Relaxed surfaces of Li14MnN5 (Cmmm)

Miller indices refer to the conventional cell with roughly a = 18.1 Å, b = 6.3 Å, c = 3.8 Å. A slab's termination, or an adsorbate's site, needn't be the most stable one. Unless it was free, the lattice is the bulk crystal's, which may come from another functional.

A (221) slab (140 Li, 10 Mn and 50 N atoms, net moment 1.9 μB), relaxed in r2SCAN with the first 74 atoms held:
200
Lattice="9.9151 0 0 4.0156 18.8449 0 0 0 26.0353" pbc="T T F"
Li 9.382 4.38 10.914
Li 11.39 13.803 10.914
Li 7.219 6.134 10.987
Li 9.226 15.556 10.987
N 0.942 0.512 11.14
N 2.95 9.935 11.14
Li 6.559 4.204 11.3
Li 8.566 13.626 11.3
Li 4.425 6.127 11.381
Li 2.299 7.962 11.428
Li 6.432 15.55 11.381
Li 4.307 17.384 11.428
N 5.899 2.268 11.609
N 7.907 11.691 11.609
Li 1.631 5.936 11.726
Li 3.638 15.359 11.726
Mn 9.382 7.851 11.842
Mn 11.39 17.273 11.842
Li 5.211 0.343 11.958
Li 7.219 9.766 11.958
N 0.942 4.011 12.075
N 2.95 13.434 12.075
Li 2.417 0.153 12.303
Li 6.55 7.74 12.256
Li 4.425 9.575 12.303
Li 8.558 17.163 12.256
Li 10.198 2.076 12.385
Li 12.206 11.498 12.385
N 5.899 5.767 12.545
N 7.907 15.19 12.545
Li 9.538 0.146 12.697
Li 11.546 9.568 12.697
Li 7.374 1.899 12.77
Li 5.24 3.791 12.843
Li 9.382 11.322 12.77
Li 7.248 13.214 12.843
N 10.857 7.537 13.018
N 12.865 16.959 13.018
Li 4.551 1.86 13.192
Li 6.559 11.282 13.192
Li 2.417 3.752 13.265
Li 10.168 5.505 13.339
Li 4.425 13.174 13.265
Li 12.176 14.928 13.339
N 5.899 9.306 13.491
N 7.907 18.729 13.491
Li 9.508 3.575 13.651
Li 7.374 5.499 13.732
Li 11.516 12.998 13.651
Li 9.382 14.921 13.732
Li 5.249 7.333 13.779
Li 7.257 16.756 13.779
N 8.849 1.64 13.96
N 10.857 11.062 13.96
Li 4.58 5.308 14.077
Li 6.588 14.73 14.077
Mn 2.417 7.222 14.193
Mn 4.425 16.645 14.193
Li 10.168 9.137 14.31
Li 12.176 18.56 14.31
N 3.892 3.383 14.426
N 5.899 12.805 14.426
Li 9.5 7.112 14.607
Li 11.508 16.534 14.607
Li 3.232 1.447 14.736
Li 7.374 8.946 14.654
Li 5.24 10.87 14.736
Li 9.382 18.369 14.654
N 8.849 5.139 14.896
N 10.857 14.561 14.896
Li 4.58 8.94 15.048
Li 6.588 18.362 15.048
Li 0.409 1.271 15.121
Li 2.417 10.693 15.121
Li 12.913 16.581 6.421
Li 10.494 5.972 6.671
Li 7.628 16.989 6.933
Li 9.798 15.438 7.184
Li 8.953 0.917 7.272
Li 5.528 8.675 7.323
Li 8.079 7.375 7.354
Mn 5.384 18.354 7.355
Li 10.396 9.182 7.525
N 7.707 15.272 7.567
Li 6.338 1.493 7.744
Li 6.109 14.055 7.727
N 9.933 7.267 7.841
Li 5.417 11.492 7.783
Li 3.925 3.771 7.924
N 11.98 15.919 7.851
Li 3.55 1.229 7.978
Li 1.451 2.886 7.95
Li 8.051 10.492 8.11
Li 3.15 13.99 8.094
N 6.257 7.164 8.262
N 6.923 18.262 8.434
Li 8.438 3.219 8.495
Li 6.696 5.293 8.543
Li 10.403 12.387 8.483
Li 11.451 17.823 8.464
N 6.152 9.977 8.681
N 7.861 1.219 8.754
Li 8.445 14.182 8.803
Li 6.449 16.134 8.804
Li 4.466 6.558 8.896
Li 1.622 6.993 8.91
N 9.801 10.527 8.876
N 4.634 12.734 8.892
Li 3.59 16.288 8.996
N 2.909 2.794 9.141
Li 9.055 5.958 9.06
Li 9.332 8.477 9.24
Li 10.859 15.405 9.256
Mn 6.654 8.431 9.386
Mn 8.535 17.831 9.368
Li 4.363 10.635 9.589
Li 2.231 0.994 9.689
N 7.87 4.544 9.812
Li 9.409 0.823 9.883
Li 2.592 4.654 9.946
Li 11.403 10.212 9.919
N 9.891 13.87 9.89
Li 5.694 17.832 10.023
Li 7.235 2.649 10.116
Li 3.842 8.432 10.133
Li 6.484 11.806 10.122
Li 4.811 14.175 10.058
Li 6.599 0.612 10.2
N 3.017 6.582 10.173
Li 9.36 12.03 10.238
Li 4.464 2.541 10.326
N 4.996 16.046 10.269
Li 8.583 10.159 10.411
Li 3.495 12.349 10.59
N 7.88 8.228 10.731
N 9.897 17.558 10.705
Li 1.645 2.705 10.813
Li 10.13 12.335 15.216
Li 8.276 2.989 15.311
N 3.93 6.93 15.274
N 5.882 16.259 15.338
Li 5.386 3.119 15.65
Li 3.156 4.979 15.574
Li 5.187 14.333 15.603
N 10.834 17.934 15.641
Li 7.136 1.06 15.84
Li 4.496 12.434 15.841
Li 7.293 12.495 15.767
N 8.919 8.503 15.866
Li 2.633 3.01 15.962
Li 10.06 16.136 15.969
Li 10.399 4.879 16.118
Li 12.327 14.275 16.053
Li 7.373 4.674 16.185
Li 9.129 10.413 16.156
N 3.917 10.612 16.185
Li 8.295 6.589 16.28
N 1.942 1.212 16.371
Li 9.586 14.066 16.402
Mn 5.372 6.759 16.589
Mn 7.24 15.958 16.631
N 6.919 2.79 16.85
Li 2.687 6.717 16.852
Li 4.427 15.923 16.942
Li 2.89 9.199 17.003
Li 12.13 17.9 16.999
Li 10.402 8.199 17.121
N 8.759 12.208 17.054
Li 9.564 18.067 17.079
N 2.138 4.638 17.233
Li 7.506 8.477 17.201
N 3.943 13.9 17.191
Li 5.282 10.12 17.309
Li 0.61 0.24 17.515
N 6.781 6.048 17.519
Li 3.367 11.936 17.511
Li 3.328 0.665 17.646
N 8.827 15.693 17.612
Li 1.484 2.81 17.679
Li 5.672 1.736 17.892
Li 8.277 1.769 17.892
Li 3.839 4.504 18.007
Li 6.833 4.249 18.147
Li 5.514 13.806 18.126
Li 8.304 13.795 18.144
Li 10.241 12.057 18.157
N 2.184 7.938 18.275
Li 7.524 10.695 18.296
N 8.8 0.013 18.438
N 6.216 9.102 18.487
N 4.959 0.125 18.577
Li 1.652 6.023 18.586
Li 12.746 14.31 18.622
Mn 10.389 15.812 18.646
Li 4.284 8.43 18.848
Li 8.176 17.333 18.946
Li 6.681 7.319 18.968
Li 10.849 18.823 19.155
Li 11.427 8.924 19.623
Li 13.142 17.532 19.618

A (021) slab (84 Li, 6 Mn and 30 N atoms), relaxed in r2SCAN with the first 55 atoms held:
120
Lattice="9.9151 0 0 -4.9576 9.1027 0 0 0 29.6459" pbc="T T F"
Li 0.291 0 11.961
Li 5.211 1.88 12.007
Li 0.283 3.664 11.971
Li 5.24 5.439 11.971
Li 0.253 7.223 12.007
Mn 7.374 0 12.389
Li 2.417 1.784 12.389
Li 7.374 3.593 12.389
Li 2.417 5.51 12.389
Li -2.541 7.318 12.389
Li 4.542 0 12.818
Li -0.377 1.88 12.771
Li 4.551 3.664 12.807
Li -0.407 5.439 12.807
Li 4.58 7.223 12.771
N 8.849 0 13.606
N 3.892 1.832 13.606
N -1.066 3.649 13.606
N 3.892 5.453 13.606
N -1.066 7.271 13.606
Li 3.241 0 14.395
Li 8.16 1.88 14.441
Li 3.232 3.664 14.405
Li -1.725 5.439 14.405
Li 3.203 7.223 14.441
Mn 0.409 0 14.823
Li 5.366 1.784 14.823
Li 0.409 3.593 14.823
Li 5.366 5.51 14.823
Li 0.409 7.318 14.823
Li 2.572 1.88 15.205
Li 7.501 3.664 15.241
Li 2.543 5.439 15.241
Li -2.385 7.223 15.205
Li 7.492 0 15.251
N 1.884 0 16.04
N 6.841 1.832 16.04
N 1.884 3.649 16.04
N 6.841 5.453 16.04
N 1.884 7.271 16.04
Li 6.191 0 16.828
Li 6.182 3.664 16.839
Li 1.225 5.439 16.839
Li 1.195 1.88 16.875
Li -3.762 7.223 16.875
Mn 3.359 0 17.257
Li 8.316 1.784 17.257
Li 3.359 3.593 17.257
Li -1.599 5.51 17.257
Li 3.359 7.318 17.257
Li 5.522 1.88 17.639
Li 0.565 7.223 17.639
Li 0.527 0 17.685
Li 0.535 3.664 17.674
Li 5.493 5.439 17.674
Li 3.54 4.037 7.114
Li 6.639 5.167 7.307
Li 4.109 6.791 7.399
Li 1.308 7.689 7.758
Li 3.186 1.637 7.921
Li 6.248 1.834 7.916
Li 8.563 0.312 7.953
Li -1.29 3.554 8.074
Li -1.9 7.274 8.338
N 2.9 3.451 8.722
N -2.055 5.335 8.66
N 2.946 7.481 8.651
N 7.855 1.879 8.849
N 3.026 0.04 8.962
Li 2.564 5.418 8.993
Li 7.305 0.039 9.616
Li 7.139 3.798 9.664
Mn 4.594 0.01 9.806
Li 2.234 1.759 9.809
Li 4.437 3.563 9.884
Li -0.538 5.533 9.861
Li -0.535 1.843 10.02
Li 4.341 7.354 10.021
Li 6.637 5.958 10.118
Li -3.267 8.648 10.225
Li 1.588 3.778 10.256
Li 1.679 7.111 10.331
Li 6.666 1.916 10.462
N 5.849 3.585 11.224
N 0.894 5.487 11.176
N 1 9.096 11.189
N 0.89 1.872 11.253
N 5.771 7.28 11.279
N 4.82 0.061 18.428
N -0.078 1.763 18.442
N 4.909 3.608 18.36
N 0.026 5.483 18.371
N 4.866 7.322 18.38
Li 9.142 0.019 19.246
Li 4.069 5.014 19.375
Li 3.994 2.251 19.467
Li -0.89 4.172 19.497
Li -0.889 6.804 19.505
Li -3.631 7.253 19.642
Mn 6.186 0.043 19.738
Li 6.271 3.643 19.748
Li 1.443 5.425 19.704
Li 1.301 1.778 19.772
Li 3.555 7.158 19.874
Li 8.412 2.023 20.046
Li -1.572 9.078 20.047
N 2.782 8.908 20.737
N -2.174 7.397 20.776
N 7.772 3.679 20.856
N 3.01 5.581 20.893
N 2.759 1.729 21.125
Li 2.877 3.724 21.266
Li -2.139 5.554 21.321
Li 2.11 7.091 21.647
Li -2.821 8.782 21.838
Li 4.592 5.861 21.866
Li 4.381 1.405 21.986
Mn 8.951 0.091 22.104
Li 1.285 1.998 22.317
Li 7.89 2.801 22.42

A (511) slab (140 Li, 10 Mn and 50 N atoms, net moment 1.6 μB), relaxed in r2SCAN with the first 70 atoms held:
200
Lattice="13.6773 0 0 -6.5949 13.2009 0 0 0 26.4452" pbc="T T F"
Li 3.373 3.667 11.549
Li 0.075 10.267 11.549
Li 10.241 1.066 11.628
Li 6.766 2.403 11.612
Li -0.03 5.027 11.592
Li 10.282 6.362 11.622
Li 6.944 7.666 11.628
Li 3.468 9.003 11.612
Li -3.327 11.628 11.592
Li 6.985 12.963 11.622
Li 4.336 1.058 12.03
Li 0.949 2.383 12.039
Li 11.167 3.67 11.974
Li 7.78 4.995 11.982
Mn 4.409 6.327 12.006
Li 1.039 7.659 12.03
Li -2.348 8.983 12.039
Li 7.87 10.271 11.974
Li 4.483 11.595 11.982
Mn 1.112 12.927 12.006
Li 12.146 1.026 12.421
Li 5.351 3.65 12.4
Li 1.875 4.987 12.384
Li -1.463 6.291 12.39
Li 8.849 7.626 12.421
Li 2.053 10.251 12.4
Li -1.422 11.588 12.384
Li -4.761 12.892 12.39
Li 8.744 2.387 12.463
Li 5.446 8.987 12.463
N 0.377 0.989 13.217
N 10.67 2.315 13.228
N 7.277 3.636 13.23
N 3.875 4.952 13.223
N 0.473 6.268 13.215
N -2.921 7.589 13.217
N 7.373 8.915 13.228
N 3.98 10.236 13.23
N 0.577 11.552 13.223
N -2.825 12.869 13.215
Li 2.304 0.917 13.982
Li -1.099 2.277 14.025
Li 2.399 6.254 14.045
Li -0.994 7.517 13.982
Li -4.396 8.878 14.025
Li -0.898 12.854 14.045
Li 9.213 3.613 14.055
Li 5.875 4.917 14.061
Li 5.916 10.213 14.055
Li 2.577 11.517 14.061
Li 10.098 0.921 14.407
Li 6.711 2.245 14.415
Mn 3.34 3.577 14.439
Li 6.8 7.521 14.407
Li 3.414 8.845 14.415
Mn 0.043 10.178 14.439
Li -0.031 4.909 14.463
Li 10.26 6.233 14.472
Li -3.328 11.51 14.463
Li 6.963 12.834 14.472
Li 4.282 0.901 14.833
Li 0.806 2.238 14.817
Li 11.145 3.542 14.823
Li 0.984 7.501 14.833
Li -2.492 8.838 14.817
Li 7.847 10.142 14.823
Li 7.78 4.877 14.854
Li 4.377 6.237 14.896
Li 4.482 11.477 14.854
Li 1.08 12.838 14.896
Li 8.948 9.174 6.76
Mn 6.145 9.541 6.904
Li 6.389 6.727 7.243
Li 3.511 7.73 7.241
Li -0.121 4.023 7.342
Li 9.454 0.292 7.434
Li 6.471 1.33 7.429
Li 3.77 0.085 7.529
Li 7.405 4.164 7.544
Li 0.752 7.097 7.495
Li 3.663 10.693 7.453
Li 0.541 11.818 7.541
Li 0.735 1.395 7.553
Li 3.989 5.071 7.56
Li -2.369 8.092 7.56
Li 11.002 3.121 7.958
N -0.781 2.61 8.308
N 2.58 6.516 8.337
N 5.926 5.29 8.354
N -4.005 9.086 8.426
N 2.528 11.915 8.371
N -0.816 13.14 8.387
N 2.455 1.249 8.505
N 9.137 3.789 8.497
N -0.735 7.798 8.534
N 5.831 10.487 8.465
Li 7.99 10.176 8.953
Li 4.578 11.874 9.115
Li 4.304 1.196 9.198
Li 4.424 6.371 9.18
Li 1.048 12.965 9.223
Li 0.93 2.531 9.346
Li 12.193 1.191 9.444
Mn 8.644 2.333 9.395
Li 8.002 5.143 9.375
Li -2.277 8.954 9.445
Li 5.515 3.784 9.52
Li 1.933 5.093 9.484
Li 0.934 7.506 9.515
Li 8.944 7.681 9.479
Mn 5.342 9.046 9.529
Li -1.438 11.727 9.509
Li -1.422 6.388 9.552
Li 2.147 10.443 9.585
Li -4.733 13.021 9.551
Li -0.208 9.264 9.691
Li 10.197 4.784 9.84
Li 2.948 7.893 9.793
Li 2.939 2.562 9.866
Li -0.923 3.819 9.854
Li 6.479 6.477 9.897
Li -3.75 10.44 9.879
Li 6.19 1.11 10.028
Li 6.57 11.684 9.988
Li 3.084 12.989 10.024
N 8.199 1.054 10.8
N 4.885 2.478 10.8
N 1.522 3.804 10.84
N 8.277 6.453 10.831
N 4.918 7.69 10.81
N 1.609 9.038 10.803
N -1.818 10.389 10.815
N -5.246 11.652 10.786
N 5.044 13.018 10.755
N -1.917 5.135 10.911
N 9.672 4.768 15.537
N 6.384 11.379 15.547
N 2.812 2.231 15.641
N -0.548 3.438 15.648
N 6.243 6.113 15.594
N 2.891 7.458 15.635
N 2.967 12.731 15.613
N 6.141 0.848 15.674
N -0.428 8.848 15.661
N -3.861 10.133 15.745
Li 1.331 3.583 16.425
Li 1.595 8.761 16.425
Li -1.961 10.162 16.465
Li 5.265 12.718 16.512
Li 4.778 2.048 16.595
Li -2.429 5.099 16.594
Li 8.709 6.108 16.578
Li -5.585 11.545 16.554
Li 8.026 0.61 16.75
Li 4.827 7.25 16.65
Li 2.607 11.322 16.797
Mn 2.189 0.982 16.934
Li 10.075 0.962 16.937
Li 9.137 3.509 16.865
Li 5.851 4.764 16.897
Li 2.267 6.121 16.899
Li 5.909 10.078 16.868
Li -0.937 12.642 16.889
Li 12.504 2.148 16.983
Li 6.788 2.277 17.013
Li 6.865 7.414 17.044
Li 9.261 8.771 17.031
Mn -0.853 7.562 17.059
Li 3.571 8.824 17.083
Li 3.371 3.59 17.226
Li -0.286 4.684 17.154
Li 0.15 10.149 17.185
Li -3.422 11.425 17.55
N 8.541 2.085 17.931
N 5.366 8.624 17.925
N -1.373 6.112 17.951
N 11.674 0.752 18.06
N 5.221 3.383 18.11
N 1.853 4.627 18.098
N 8.564 7.316 18.123
N 2.135 9.996 18.084
N -4.907 12.755 18.051
N -1.22 11.173 18.156
Li 13.406 0.037 18.4
Li -3.241 6.768 18.474
Li 10.271 1.973 18.849
Li 4.035 12.597 18.804
Li 3.781 4.805 18.907
Li 0.395 5.768 18.897
Li 7.076 8.509 18.872
Li 0.792 11.224 18.889
Li 7.101 2.864 18.966
Li 1.367 8.566 18.959
Li 4.018 9.527 18.968
Li -1.618 9.556 19.01
Li 1.429 3.128 19.122
Li 7.826 5.925 19.06
Li 4.448 2.192 19.308
Li -1.742 12.367 19.455
Mn 2.332 0.277 19.611

A (201) slab (112 Li, 8 Mn and 40 N atoms), relaxed in r2SCAN with the first 70 atoms held:
160
Lattice="10.3652 0 0 3.8413 12.0211 0 0 0 28.3824" pbc="T T F"
Li 1.5 0.657 11.394
N 2.173 2.618 11.375
Li 2.762 4.606 11.394
Li 3.421 6.667 11.394
N 4.094 8.628 11.375
Li 4.683 10.616 11.394
Li 6.054 1.377 11.737
Li 7.975 7.388 11.737
N 9.982 0.122 12.079
Li 10.614 2.145 12.085
Li 11.245 4.118 12.085
N 11.903 6.133 12.079
Li 12.535 8.156 12.085
Li 13.166 10.129 12.085
Mn 5.448 4.883 12.428
Mn 7.368 10.894 12.428
Li 8.725 1.611 12.772
N 9.358 3.634 12.778
Li 10.016 5.649 12.772
Li 10.646 7.622 12.772
N 11.279 9.645 12.778
Li 11.936 11.659 12.772
Li 2.92 2.379 13.12
Li 4.841 8.39 13.12
N 6.801 1.139 13.482
Li 7.475 3.1 13.463
Li 8.133 5.161 13.463
N 8.722 7.149 13.482
Li 9.395 9.11 13.463
Li 10.054 11.172 13.463
Li 2.293 5.892 13.82
Li 4.213 11.902 13.82
Li 4.882 0.679 14.191
Li 5.504 2.626 14.191
N 6.153 4.658 14.191
Li 6.802 6.69 14.191
Li 7.425 8.637 14.191
N 8.074 10.669 14.191
Li 10.013 3.425 14.563
Li 11.934 9.435 14.563
Li 2.911 0.206 14.919
N 3.584 2.167 14.901
Li 4.173 4.155 14.919
Li 4.832 6.216 14.919
N 5.505 8.177 14.901
Li 6.094 10.165 14.919
Li 7.465 0.927 15.263
Li 9.386 6.937 15.263
Li 1.66 1.694 15.61
Li 2.291 3.668 15.61
N 2.948 5.682 15.605
Li 3.581 7.705 15.61
Li 4.211 9.678 15.61
N 4.869 11.693 15.605
Mn 6.859 4.433 15.954
Mn 8.779 10.443 15.954
Li 10.136 1.161 16.298
N 10.769 3.183 16.303
Li 11.426 5.198 16.298
Li 12.057 7.171 16.298
N 12.689 9.194 16.303
Li 13.347 11.208 16.298
Li 4.331 1.928 16.645
Li 6.252 7.939 16.645
N 8.212 0.688 17.007
Li 8.885 2.649 16.989
Li 9.544 4.711 16.989
N 10.133 6.699 17.007
Li 10.806 8.66 16.989
Li 11.465 10.721 16.989
Li 2.34 3.842 7.112
Li 10.238 5.101 7.18
Li 3.693 7.734 7.238
Li 10.577 1.504 7.589
Li 8.873 10.381 7.631
Li 13.578 10.837 7.612
Li 6.879 4.209 7.714
N 3.205 5.767 7.712
Li 12.077 7.126 7.749
N 12.856 9.025 7.948
N 11.038 3.454 8.013
Li 4.488 1.968 8.34
Li 6.533 8.282 8.334
N 8.958 0.566 8.415
Li 11.019 8.707 8.449
Li 9.052 2.659 8.512
N 10.385 6.515 8.632
Li 11.644 10.809 8.566
Li 11.912 5.135 8.688
Mn 4.336 5.147 8.83
Li 8.443 6.144 8.92
Mn 6.17 11.351 8.882
Li 7.196 1.219 9.021
Li 9.858 4.579 9.219
Li 9.176 8.044 9.245
N 9.772 10 9.215
N 7.905 4.196 9.266
Li 1.486 2.697 9.565
Li 3.33 8.91 9.615
Li 9.172 11.73 9.787
Li 6.279 3.324 9.931
N 7.229 7.648 9.941
N 5.338 1.62 9.963
Li 8.023 9.657 10.048
Li 6.782 5.613 10.092
Li 9.47 0.331 10.211
Li 11.105 6.634 10.391
Li 5.333 7.172 10.548
Li 3.566 1.033 10.734
Li 4.109 3.077 10.671
N 4.746 5.122 10.666
N 6.587 11.107 10.736
Li 6.026 9.079 10.787
Li 10.586 9.863 10.973
Li 8.505 3.817 11.078
Li 3.758 5.323 17.295
Li 5.549 11.45 17.41
Li 8.199 6.262 17.579
Li 6.218 0.212 17.704
Li 6.881 2.208 17.68
N 7.626 4.209 17.653
N 9.5 10.207 17.721
Li 8.889 8.178 17.82
Li 3.287 9.13 17.976
Li 11.303 3.044 18.171
Li 6.222 5.722 18.304
Li 7.459 9.746 18.334
N 5.05 1.718 18.414
N 6.999 7.682 18.439
Li 3.994 0.078 18.532
Li 5.232 3.622 18.503
Li 8.943 0.456 18.777
Li 10.748 6.304 18.811
N 4.454 5.297 19.102
Li 3.043 6.693 19.161
N 6.297 11.098 19.167
Li 5.083 7.195 19.284
Li 5.686 9.144 19.297
Li 3.282 2.374 19.352
Mn 8.106 4.04 19.502
Li 12.078 8.36 19.649
Mn 9.862 10.213 19.564
N 3.765 8.611 19.73
Li 1.365 0.817 19.8
Li 2.659 4.653 19.878
Li 4.501 10.779 19.891
Li 5.851 1.343 20.042
N 1.49 2.919 19.966
Li 7.765 7.145 20.057
N 9.734 0.068 20.428
N 11.833 6.481 20.361
Li 13.096 10.081 20.603
Li 5.38 4.861 20.664
N 11.08 9.775 20.665
Li 10.211 1.949 20.791
Li 11.092 4.629 20.79
Li 7.238 11.045 20.761
Li 11.853 11.732 21.145
Li 3.095 7.376 21.173
Li 10.74 7.778 21.268
